Relaxed structures: P4/mmm NbRu(110) on P-3m1 SrMg2As2(10-11)

5 cells of NbRu(110) on 2 of SrMg2As2(10-11), with [1-10] along [1-210]; the film is strained by +2.4% and −2.1% in the plane and +0.3% along its normal. The learned potential PET-MAD placed the film on the substrate, for up to three pairs of terminations. DFT then relaxed up to 6 Å on each side of the interface, with the rest of the substrate held and the rest of the film rigid, and the same atoms of each slab alone.

The interface (24 As, 24 Mg, 30 Nb, 30 Ru and 12 Sr atoms), relaxed in r2SCAN+rVV10:
120
Lattice="4.402 0 0 0 16.6283 0 0 0 44.8" pbc="T T F"
Mg 2.199 4.292 6.844
Mg 4.4 12.606 6.844
As 4.401 5.594 7.257
As 2.2 13.909 7.257
Sr 2.199 7.932 7.523
Sr 4.4 16.247 7.523
As 2.199 1.861 7.756
As 4.4 10.175 7.756
Mg 4.401 3.101 8.595
Mg 2.2 11.416 8.595
Mg 4.401 6.01 9.902
Mg 2.2 14.324 9.902
As 2.199 7.33 10.65
As 4.4 15.645 10.65
Sr 2.199 1.328 10.923
Sr 4.4 9.642 10.923
As 4.401 3.625 11.192
As 2.2 11.939 11.192
Mg 2.201 4.927 11.913
Mg 0 13.241 11.913
Mg 2.201 7.78 13.301
Mg 0 16.094 13.301
As 2.201 0.765 14.061
As 0 9.079 14.061
Sr 0 3.07 14.301
Sr 2.201 11.384 14.301
As 2.201 5.376 14.542
As 0 13.69 14.542
Mg 0 6.675 15.301
Mg 2.201 14.989 15.301
Mg 2.201 1.213 16.689
Mg 0 9.528 16.689
As 0 2.513 17.449
As 2.201 10.827 17.449
Sr 2.201 4.818 17.689
Sr 0 13.132 17.689
As 0 7.124 17.93
As 2.201 15.438 17.93
Mg 0 0.109 18.689
Mg 2.201 8.423 18.689
Mg 0 2.961 20.077
Mg 2.201 11.276 20.077
As 2.2 4.254 20.792
Sr 4.401 6.544 21.037
As 4.401 12.618 20.967
Sr 2.2 14.891 21.091
As 4.401 0.558 21.33
As 2.2 8.866 21.252
Mg 4.401 10.132 22.02
Mg 2.2 1.948 22.164
Mg 2.198 4.751 23.441
Mg 4.399 12.964 23.719
As 4.399 5.973 24.082
Sr 2.198 8.178 24.324
Sr 4.399 16.61 24.327
As 4.399 10.422 24.625
Mg 4.398 3.358 24.909
As 2.198 14.339 24.903
Mg 2.197 11.573 25.368
As 2.197 1.753 25.778
Nb 4.398 5.534 26.76
Ru 2.197 3.981 26.995
Nb 4.397 14.767 27.018
Nb 4.398 8.66 27.052
Ru 2.196 16.229 27.136
Ru 2.197 7.009 27.323
Nb 4.397 1.78 27.402
Ru 2.196 13.265 27.42
Ru 2.196 10.045 27.573
Nb 4.397 11.626 27.66
Nb 2.196 1.809 29.049
Ru 4.397 3.76 29.174
Nb 2.196 5.14 29.212
Nb 2.196 15.079 29.333
Ru 4.397 16.521 29.26
Ru 4.397 6.741 29.373
Nb 2.196 8.331 29.405
Ru 4.397 13.622 29.439
Ru 4.397 9.75 29.531
Nb 2.196 11.71 29.713
Nb 4.397 1.819 31.045
Nb 4.398 11.727 31.433
Ru 2.196 0.212 31.475
Ru 2.196 3.402 31.46
Nb 4.397 5.026 31.512
Ru 2.196 6.609 31.519
Nb 4.397 8.271 31.616
Ru 2.196 9.802 31.609
Ru 2.196 13.668 31.562
Nb 4.397 15.149 31.574
Ru 4.397 0.072 33.672
Nb 2.196 1.736 33.672
Ru 4.397 3.398 33.672
Nb 2.196 5.062 33.672
Ru 4.397 6.724 33.672
Nb 2.196 8.387 33.672
Ru 4.397 10.049 33.672
Nb 2.196 11.713 33.672
Ru 4.397 13.375 33.672
Nb 2.196 15.039 33.672
Ru 2.2 0.073 35.847
Ru 2.2 3.399 35.847
Ru 2.2 6.725 35.847
Ru 2.2 10.05 35.847
Ru 2.2 13.376 35.847
Nb 4.397 1.738 35.879
Nb 4.397 5.064 35.879
Nb 4.397 8.39 35.879
Nb 4.397 11.715 35.879
Nb 4.397 15.041 35.879
Ru 0.004 0.077 37.868
Ru 0.004 3.403 37.868
Ru 0.004 6.729 37.868
Ru 0.004 10.054 37.868
Ru 0.004 13.38 37.868
Nb 2.201 1.741 38.048
Nb 2.201 5.067 38.048
Nb 2.201 8.392 38.048
Nb 2.201 11.718 38.048
Nb 2.201 15.044 38.048

The strained slab of P4/mmm NbRu(110) alone (30 Nb and 30 Ru atoms), relaxed in r2SCAN+rVV10:
60
Lattice="4.402 0 0 0 16.6283 0 0 0 25.6" pbc="T T F"
Nb 4.387 1.859 7.208
Nb 4.387 15.145 7.209
Nb 4.387 5.208 7.284
Nb 4.386 11.796 7.283
Ru 2.186 13.613 7.55
Ru 2.187 0.191 7.555
Ru 2.186 3.397 7.55
Ru 2.185 6.691 7.671
Ru 2.185 10.317 7.67
Nb 4.385 8.504 7.936
Nb 2.186 1.81 9.493
Nb 2.186 5.064 9.508
Nb 2.185 11.943 9.506
Nb 2.186 15.198 9.493
Ru 4.387 0.189 9.563
Ru 4.387 3.33 9.566
Ru 4.387 13.678 9.566
Ru 4.386 6.455 9.663
Ru 4.387 10.553 9.662
Nb 2.186 8.504 9.799
Nb 4.386 8.504 11.578
Ru 2.186 0.189 11.73
Ru 2.185 3.406 11.739
Ru 2.185 13.601 11.739
Nb 4.386 1.811 11.805
Nb 4.386 5.067 11.812
Ru 2.185 6.56 11.777
Ru 2.185 10.447 11.777
Nb 4.386 11.939 11.811
Nb 4.386 15.196 11.805
Ru 4.385 0.19 13.925
Nb 2.185 1.853 13.924
Ru 4.385 3.515 13.925
Nb 2.185 5.179 13.924
Ru 4.385 6.841 13.925
Nb 2.185 8.504 13.924
Ru 4.385 10.167 13.925
Nb 2.185 11.83 13.924
Ru 4.385 13.492 13.925
Nb 2.185 15.156 13.924
Ru 2.188 0.191 16.1
Nb 4.386 1.855 16.132
Ru 2.188 3.516 16.1
Nb 4.386 5.181 16.132
Ru 2.188 6.842 16.1
Nb 4.386 8.507 16.132
Ru 2.188 10.168 16.1
Nb 4.386 11.832 16.132
Ru 2.188 13.493 16.1
Nb 4.386 15.158 16.132
Ru 4.395 0.194 18.121
Ru 4.395 3.52 18.121
Ru 4.395 6.846 18.121
Ru 4.395 10.171 18.121
Ru 4.395 13.497 18.121
Nb 2.189 1.858 18.301
Nb 2.189 5.184 18.301
Nb 2.189 8.509 18.301
Nb 2.189 11.835 18.301
Nb 2.189 15.161 18.301
